Relaxed structures from a DFT study of the Si vacancy at the 90° Shockley partial in Si (Fd-3m)

They can include metastable forms and reference structures, such as a clean host or a free molecule. Learned potentials proposed many of the starting structures, and made any amorphous part.

The defect in the dipole's cell (Si575, charge -1, net moment 1 μB), relaxed in r2SCAN:
575
Lattice="18.8602 -18.9094 0.0129 21.0645 18.9094 -0.0214 0 0 15.3992" pbc="T T T"
Si 21.816 -15.348 0.011
Si 21.732 -12.99 0.008
Si 23.918 -12.158 0.01
Si 17.253 -9.852 0.005
Si 23.902 -9.814 0.01
Si 19.482 -9.059 0.008
Si 19.526 -6.696 0.011
Si 26.141 -6.687 0.009
Si 8.259 -5.885 0.002
Si 15.071 -5.904 0.002
Si 21.757 -5.9 0.011
Si 28.353 -5.921 0.033
Si 15.175 -3.535 0.004
Si 21.875 -3.542 0.013
Si 3.673 -2.757 0.011
Si 17.452 -2.76 0.007
Si 24.114 -2.746 0.008
Si 17.753 -0.409 0.017
Si 1.062 0.394 0.016
Si 19.996 0.394 0.001
Si 20.265 2.745 0.009
Si 7.334 2.792 -0.002
Si 13.743 2.894 0.018
Si 22.514 3.541 0.007
Si 15.954 3.603 0.01
Si 16.014 5.939 0.012
Si 22.618 5.9 0.003
Si 18.226 6.706 0.005
Si 24.862 6.677 0.003
Si 24.891 9.044 -0.002
Si 11.64 9.066 -0.006
Si 18.247 9.052 0.005
Si 13.845 9.828 0.028
Si 20.454 9.848 -0.003
Si 27.127 9.827 0.005
Si 20.418 12.204 -0.008
Si 27.102 12.203 -0.007
Si 22.627 12.995 -0.011
Si 22.529 15.354 -0.017
Si 28.41 -3.573 0.051
Si 30.623 -2.85 0.142
Si 3.333 -0.398 0.072
Si 7.625 0.428 0.067
Si 13.821 12.161 0.059
Si 13.354 0.61 0.265
Si 31.198 -0.685 0.862
Si 11.137 0.615 1.254
Si 33.387 -0.628 1.724
Si 11.723 -3.429 1.802
Si 10.576 2.867 1.759
Si 16.286 -16.16 1.911
Si 18.494 -15.357 1.926
Si 18.406 -12.998 1.925
Si 25.02 -12.957 1.921
Si 13.882 -12.271 1.922
Si 20.616 -12.203 1.93
Si 13.888 -9.875 1.919
Si 20.594 -9.846 1.93
Si 27.188 -9.814 1.911
Si 9.43 -9.054 1.927
Si 16.129 -9.07 1.932
Si 29.406 -9.09 1.932
Si 22.804 -9.042 1.935
Si 29.405 -6.769 1.945
Si 16.171 -6.692 1.937
Si 22.841 -6.691 1.937
Si 9.436 -6.646 1.92
Si 18.42 -5.91 1.937
Si 25.057 -5.906 1.934
Si 11.688 -5.83 1.862
Si 25.156 -3.554 1.94
Si 4.83 -3.534 1.939
Si 18.533 -3.545 1.942
Si 33.774 -2.922 1.935
Si 20.788 -2.752 1.935
Si 7.055 -2.706 1.949
Si 14.064 -2.704 1.908
Si 21.064 -0.4 1.923
Si 27.62 -0.425 1.923
Si 23.336 0.39 1.881
Si 37.619 0.383 1.85
Si 23.622 2.74 1.924
Si 4.067 2.762 1.925
Si 16.969 2.753 1.939
Si 32.71 3.357 1.902
Si 19.197 3.541 1.936
Si 25.91 3.492 1.919
Si 6.219 3.61 1.901
Si 12.71 3.73 1.923
Si 32.707 5.777 1.902
Si 19.298 5.896 1.93
Si 25.986 5.865 1.919
Si 12.732 6.038 1.933
Si 28.257 6.597 1.925
Si 14.947 6.739 1.937
Si 21.522 6.694 1.928
Si 8.339 6.772 1.863
Si 28.269 9.007 1.918
Si 14.95 9.067 1.948
Si 21.554 9.055 1.924
Si 17.151 9.845 1.927
Si 23.779 9.846 1.92
Si 17.112 12.188 1.922
Si 23.753 12.211 1.916
Si 19.301 12.993 1.914
Si 25.977 13.009 1.917
Si 19.195 15.345 1.899
Si 21.381 16.146 1.9
Si 21.021 18.5 1.888
Si 31.595 -5.997 2.023
Si 27.372 -2.781 1.977
Si 14.537 -0.375 2.011
Si 4.468 0.415 1.99
Si 16.759 0.397 1.966
Si 30.365 2.621 1.983
Si 31.585 -3.663 2.102
Si 6.783 -0.339 2.101
Si 29.812 0.326 2.388
Si 11.237 -0.343 3.463
Si 10.662 -2.651 3.75
Si 34.279 0.339 3.708
Si 9.463 3.685 3.693
Si 15.057 -13.016 3.844
Si 10.546 -9.878 3.85
Si 26.089 -9.066 3.844
Si 12.775 -9.037 3.836
Si 12.796 -6.636 3.818
Si 8.31 -3.39 3.847
Si 3.308 -0.404 3.849
Si 24.31 -0.402 3.846
Si 36.573 -0.418 3.785
Si 1.064 0.399 3.814
Si 26.527 0.369 3.817
Si 33.975 2.702 3.808
Si 13.684 2.782 3.829
Si 36.198 3.527 3.818
Si 22.629 5.902 3.847
Si 9.446 6.01 3.765
Si 31.604 6.625 3.836
Si 24.876 6.684 3.841
Si 18.236 9.034 3.847
Si 24.909 9.059 3.84
Si 20.443 9.838 3.846
Si 27.152 9.852 3.835
Si 20.409 12.196 3.839
Si 27.146 12.248 3.833
Si 22.615 12.988 3.836
Si 22.51 15.346 3.827
Si 18.11 16.143 3.836
Si 19.627 -16.148 3.851
Si 21.817 -15.345 3.86
Si 21.725 -12.994 3.856
Si 17.28 -12.218 3.852
Si 23.919 -12.194 3.855
Si 17.261 -9.852 3.853
Si 23.889 -9.85 3.857
Si 19.487 -9.062 3.856
Si 19.528 -6.701 3.858
Si 26.099 -6.738 3.86
Si 28.313 -6.033 3.868
Si 15.06 -5.873 3.861
Si 21.753 -5.904 3.861
Si 8.323 -5.807 3.853
Si 28.339 -3.724 3.885
Si 34.828 -3.628 3.887
Si 15.138 -3.495 3.869
Si 21.864 -3.548 3.861
Si 3.646 -2.763 3.851
Si 24.091 -2.757 3.863
Si 17.435 -2.745 3.87
Si 17.739 -0.396 3.928
Si 13.436 0.423 3.904
Si 20.015 0.392 3.885
Si 20.276 2.745 3.86
Si 26.986 2.7 3.878
Si 7.289 2.895 3.852
Si 29.323 3.415 3.942
Si 22.526 3.538 3.85
Si 15.902 3.551 3.859
Si 29.352 5.814 3.894
Si 15.991 5.904 3.861
Si 18.207 6.684 3.852
Si 11.64 6.775 3.855
Si 11.637 9.096 3.865
Si 13.854 9.822 3.88
Si 13.839 12.147 3.914
Si 16.025 12.944 3.866
Si 30.472 -2.86 4.048
Si 7.696 0.604 4.118
Si 29.898 -0.619 4.593
Si 9.902 0.607 5.12
Si 27.697 -0.606 5.581
Si 10.44 2.852 5.627
Si 11.715 -3.435 5.736
Si 33.411 -0.435 5.722
Si 37.707 0.398 5.696
Si 8.351 6.75 5.716
Si 21.103 18.51 5.734
Si 16.291 -16.155 5.771
Si 18.499 -15.358 5.781
Si 18.408 -12.998 5.781
Si 25.016 -12.943 5.795
Si 13.937 -12.21 5.771
Si 20.617 -12.208 5.784
Si 20.588 -9.852 5.785
Si 13.915 -9.833 5.762
Si 27.194 -9.825 5.765
Si 22.796 -9.058 5.782
Si 29.399 -9.06 5.801
Si 9.43 -9.049 5.777
Si 16.152 -9.049 5.776
Si 16.188 -6.681 5.777
Si 22.825 -6.711 5.788
Si 29.401 -6.737 5.816
Si 9.435 -6.647 5.776
Si 18.434 -5.905 5.784
Si 25.035 -5.939 5.787
Si 11.684 -5.834 5.757
Si 25.102 -3.604 5.795
Si 4.812 -3.548 5.768
Si 18.548 -3.546 5.786
Si 27.311 -2.893 5.795
Si 33.707 -2.799 5.781
Si 7.023 -2.708 5.762
Si 14.027 -2.697 5.818
Si 20.801 -2.75 5.791
Si 21.09 -0.401 5.808
Si 4.296 0.406 5.808
Si 23.334 0.402 5.803
Si 16.956 2.747 5.787
Si 4.066 2.772 5.774
Si 23.607 2.753 5.786
Si 19.191 3.534 5.78
Si 25.879 3.527 5.784
Si 32.855 3.507 5.768
Si 6.225 3.63 5.796
Si 12.655 3.584 5.756
Si 12.699 5.931 5.766
Si 19.295 5.894 5.776
Si 25.972 5.894 5.777
Si 32.78 5.88 5.759
Si 14.913 6.696 5.786
Si 21.522 6.687 5.772
Si 28.227 6.668 5.788
Si 14.935 9.036 5.801
Si 21.553 9.049 5.768
Si 28.256 9.052 5.771
Si 17.146 9.807 5.776
Si 23.778 9.837 5.764
Si 17.126 12.146 5.772
Si 23.746 12.202 5.759
Si 19.307 12.984 5.766
Si 25.968 12.996 5.755
Si 19.219 15.342 5.76
Si 21.404 16.147 5.759
Si 31.605 -5.995 5.853
Si 31.58 -3.672 5.922
Si 6.512 -0.373 5.873
Si 14.277 -0.336 5.949
Si 16.605 0.403 5.854
Si 30.631 2.682 5.861
Si 31.236 0.38 6.207
Si 9.807 -0.373 7.306
Si 10.409 -2.681 7.592
Si 36.726 -0.412 7.647
Si 26.832 0.338 7.616
Si 34.523 0.373 7.595
Si 9.458 3.677 7.587
Si 9.438 6.001 7.644
Si 19.63 -16.15 7.71
Si 21.819 -15.348 7.713
Si 15.067 -12.998 7.704
Si 21.733 -12.989 7.71
Si 17.288 -12.203 7.709
Si 23.919 -12.158 7.712
Si 10.55 -9.864 7.705
Si 17.264 -9.837 7.708
Si 23.901 -9.815 7.711
Si 12.786 -9.053 7.689
Si 19.491 -9.05 7.711
Si 26.109 -9.03 7.692
Si 12.819 -6.667 7.67
Si 19.531 -6.688 7.715
Si 26.139 -6.689 7.711
Si 8.259 -5.883 7.7
Si 15.077 -5.896 7.704
Si 21.761 -5.896 7.717
Si 28.351 -5.918 7.738
Si 34.816 -3.642 7.674
Si 8.183 -3.509 7.691
Si 15.179 -3.53 7.706
Si 21.876 -3.536 7.722
Si 3.677 -2.757 7.713
Si 17.457 -2.756 7.711
Si 24.115 -2.745 7.723
Si 17.761 -0.407 7.724
Si 24.499 -0.404 7.678
Si 1.069 0.396 7.728
Si 20.008 0.394 7.716
Si 20.264 2.746 7.709
Si 27.033 2.704 7.671
Si 34.008 2.707 7.699
Si 7.332 2.793 7.697
Si 13.742 2.892 7.717
Si 29.336 3.449 7.715
Si 22.511 3.542 7.708
Si 36.217 3.545 7.691
Si 15.953 3.602 7.709
Si 29.358 5.841 7.698
Si 16.014 5.938 7.71
Si 22.616 5.902 7.702
Si 31.609 6.645 7.685
Si 11.642 6.746 7.687
Si 18.227 6.703 7.703
Si 24.858 6.682 7.7
Si 18.249 9.048 7.703
Si 24.889 9.049 7.695
Si 11.642 9.07 7.699
Si 13.849 9.829 7.728
Si 20.456 9.847 7.695
Si 27.123 9.839 7.695
Si 20.421 12.203 7.692
Si 27.099 12.212 7.687
Si 16.026 12.934 7.683
Si 22.629 12.996 7.689
Si 22.534 15.355 7.687
Si 18.107 16.133 7.679
Si 28.406 -3.572 7.755
Si 3.337 -0.397 7.776
Si 7.618 0.428 7.764
Si 13.83 12.163 7.765
Si 30.619 -2.838 7.893
Si 13.352 0.609 7.964
Si 31.165 -0.589 8.397
Si 11.133 0.614 8.952
Si 33.37 -0.617 9.357
Si 11.723 -3.425 9.502
Si 10.575 2.866 9.458
Si 16.307 -16.155 9.633
Si 18.509 -15.35 9.636
Si 18.414 -12.992 9.633
Si 25.022 -12.954 9.623
Si 13.892 -12.255 9.627
Si 20.623 -12.197 9.634
Si 13.894 -9.863 9.622
Si 20.601 -9.84 9.634
Si 27.191 -9.809 9.613
Si 16.134 -9.062 9.635
Si 29.407 -9.077 9.636
Si 9.43 -9.042 9.632
Si 22.81 -9.034 9.638
Si 16.175 -6.686 9.64
Si 22.852 -6.683 9.641
Si 9.436 -6.637 9.621
Si 18.425 -5.905 9.641
Si 25.069 -5.892 9.638
Si 11.689 -5.825 9.564
Si 4.831 -3.534 9.642
Si 18.538 -3.541 9.648
Si 25.181 -3.539 9.648
Si 33.759 -2.911 9.613
Si 14.063 -2.702 9.609
Si 20.794 -2.748 9.645
Si 21.092 -0.398 9.638
Si 23.38 0.39 9.61
Si 37.672 0.392 9.619
Si 23.626 2.744 9.62
Si 4.068 2.763 9.629
Si 16.968 2.754 9.639
Si 32.725 3.389 9.615
Si 19.196 3.542 9.637
Si 25.909 3.498 9.613
Si 6.22 3.611 9.603
Si 12.709 3.729 9.621
Si 32.72 5.801 9.607
Si 19.298 5.897 9.63
Si 25.983 5.875 9.614
Si 12.732 6.036 9.632
Si 14.948 6.736 9.636
Si 21.521 6.695 9.627
Si 28.238 6.653 9.629
Si 8.34 6.776 9.565
Si 28.259 9.044 9.616
Si 14.952 9.064 9.647
Si 21.555 9.055 9.624
Si 17.154 9.84 9.626
Si 23.779 9.846 9.62
Si 17.118 12.18 9.622
Si 23.753 12.211 9.617
Si 19.307 12.987 9.617
Si 25.977 13.009 9.618
Si 19.206 15.338 9.609
Si 21.39 16.143 9.609
Si 21.055 18.501 9.623
Si 29.413 -6.753 9.652
Si 31.604 -5.988 9.726
Si 27.402 -2.759 9.689
Si 7.055 -2.706 9.65
Si 14.535 -0.374 9.711
Si 27.727 -0.409 9.665
Si 4.469 0.415 9.696
Si 16.756 0.399 9.666
Si 30.38 2.683 9.695
Si 31.58 -3.66 9.843
Si 6.784 -0.339 9.802
Si 29.938 0.379 10.129
Si 11.235 -0.342 11.162
Si 34.162 0.281 11.426
Si 9.464 3.684 11.393
Si 15.045 -13.033 11.548
Si 12.773 -9.038 11.539
Si 26.106 -9.037 11.545
Si 12.795 -6.636 11.52
Si 8.31 -3.389 11.549
Si 10.661 -2.65 11.451
Si 36.508 -0.431 11.49
Si 1.083 0.402 11.541
Si 33.951 2.659 11.519
Si 13.684 2.782 11.528
Si 22.527 3.539 11.548
Si 36.175 3.507 11.521
Si 22.629 5.903 11.547
Si 9.447 6.009 11.465
Si 31.595 6.628 11.537
Si 24.875 6.684 11.541
Si 18.236 9.034 11.549
Si 24.909 9.06 11.54
Si 20.444 9.836 11.548
Si 27.149 9.858 11.546
Si 20.41 12.193 11.543
Si 27.145 12.251 11.539
Si 22.617 12.985 11.54
Si 22.513 15.342 11.534
Si 18.099 16.14 11.532
Si 19.636 -16.146 11.561
Si 21.824 -15.339 11.565
Si 21.733 -12.985 11.559
Si 17.271 -12.225 11.555
Si 23.927 -12.181 11.557
Si 10.546 -9.877 11.552
Si 17.259 -9.857 11.555
Si 23.905 -9.832 11.558
Si 19.487 -9.061 11.558
Si 19.533 -6.699 11.56
Si 26.137 -6.698 11.56
Si 28.351 -5.958 11.571
Si 15.058 -5.874 11.562
Si 21.762 -5.897 11.563
Si 8.322 -5.805 11.557
Si 28.441 -3.628 11.591
Si 34.815 -3.632 11.566
Si 15.136 -3.495 11.57
Si 21.882 -3.541 11.565
Si 3.649 -2.766 11.557
Si 17.432 -2.744 11.571
Si 24.116 -2.744 11.569
Si 3.32 -0.406 11.564
Si 17.737 -0.395 11.627
Si 24.404 -0.396 11.569
Si 13.433 0.424 11.602
Si 20.013 0.394 11.582
Si 26.662 0.371 11.576
Si 20.277 2.746 11.558
Si 26.995 2.723 11.563
Si 7.29 2.893 11.553
Si 29.296 3.483 11.628
Si 15.902 3.552 11.559
Si 15.991 5.904 11.561
Si 29.334 5.857 11.575
Si 18.208 6.684 11.553
Si 11.639 6.774 11.554
Si 11.637 9.093 11.563
Si 13.855 9.815 11.579
Si 13.839 12.136 11.611
Si 16.021 12.941 11.556
Si 30.546 -2.655 11.75
Si 7.699 0.603 11.819
Si 30.405 -0.171 12.504
Si 9.904 0.607 12.821
Si 27.966 -0.509 13.339
Si 32.997 -0.54 13.316
Si 10.442 2.851 13.326
Si 11.713 -3.437 13.436
Si 37.658 0.383 13.39
Si 30.482 2.39 13.399
Si 32.718 3.371 13.437
Si 8.352 6.75 13.414
Si 21.073 18.506 13.435
Si 16.276 -16.166 13.469
Si 18.487 -15.362 13.481
Si 18.404 -13.002 13.481
Si 25.018 -12.943 13.494
Si 13.886 -12.263 13.467
Si 20.616 -12.204 13.484
Si 13.893 -9.871 13.46
Si 20.595 -9.845 13.484
Si 27.193 -9.826 13.462
Si 9.427 -9.054 13.479
Si 16.133 -9.071 13.475
Si 29.396 -9.063 13.496
Si 22.807 -9.042 13.481
Si 9.434 -6.651 13.478
Si 16.178 -6.697 13.475
Si 22.849 -6.689 13.486
Si 29.396 -6.742 13.508
Si 31.594 -6.008 13.544
Si 18.426 -5.913 13.482
Si 25.067 -5.898 13.483
Si 11.682 -5.836 13.458
Si 4.814 -3.551 13.473
Si 18.544 -3.552 13.483
Si 25.172 -3.551 13.491
Si 20.798 -2.752 13.486
Si 27.396 -2.792 13.489
Si 33.692 -2.807 13.454
Si 7.025 -2.709 13.465
Si 14.023 -2.698 13.518
Si 21.091 -0.403 13.497
Si 4.308 0.407 13.514
Si 16.599 0.405 13.549
Si 23.337 0.4 13.485
Si 16.956 2.748 13.487
Si 4.071 2.772 13.476
Si 23.608 2.752 13.482
Si 19.192 3.536 13.479
Si 25.879 3.525 13.478
Si 6.228 3.631 13.496
Si 12.656 3.583 13.455
Si 32.722 5.784 13.45
Si 12.7 5.929 13.464
Si 19.295 5.895 13.478
Si 25.971 5.891 13.476
Si 14.913 6.694 13.487
Si 21.523 6.687 13.473
Si 28.228 6.658 13.497
Si 14.934 9.034 13.502
Si 21.554 9.048 13.471
Si 28.256 9.044 13.479
Si 17.143 9.81 13.476
Si 23.779 9.834 13.467
Si 17.119 12.15 13.469
Si 23.748 12.199 13.462
Si 19.301 12.984 13.466
Si 25.969 12.993 13.462
Si 19.206 15.341 13.457
Si 21.393 16.145 13.458
Si 31.571 -3.692 13.565
Si 6.52 -0.374 13.578
Si 14.273 -0.336 13.647
Si 9.812 -0.373 15.008
Si 34.282 0.3 15.175
Si 10.409 -2.683 15.292
Si 36.575 -0.42 15.288
Si 26.803 0.337 15.272
Si 29.337 3.325 15.338
Si 9.46 3.677 15.286
Si 9.438 6 15.341
Si 19.626 -16.151 15.405
Si 15.039 -13.03 15.394
Si 17.266 -12.221 15.403
Si 10.542 -9.892 15.4
Si 12.777 -9.07 15.386
Si 26.109 -9.029 15.388
Si 12.814 -6.68 15.367
Si 34.794 -3.639 15.364
Si 8.184 -3.511 15.392
Si 24.479 -0.407 15.361
Si 27.013 2.692 15.375
Si 33.937 2.655 15.358
Si 36.161 3.509 15.374
Si 29.361 5.754 15.383
Si 31.591 6.607 15.374
Si 11.642 6.743 15.384
Si 16.014 12.938 15.381
Si 18.082 16.14 15.368
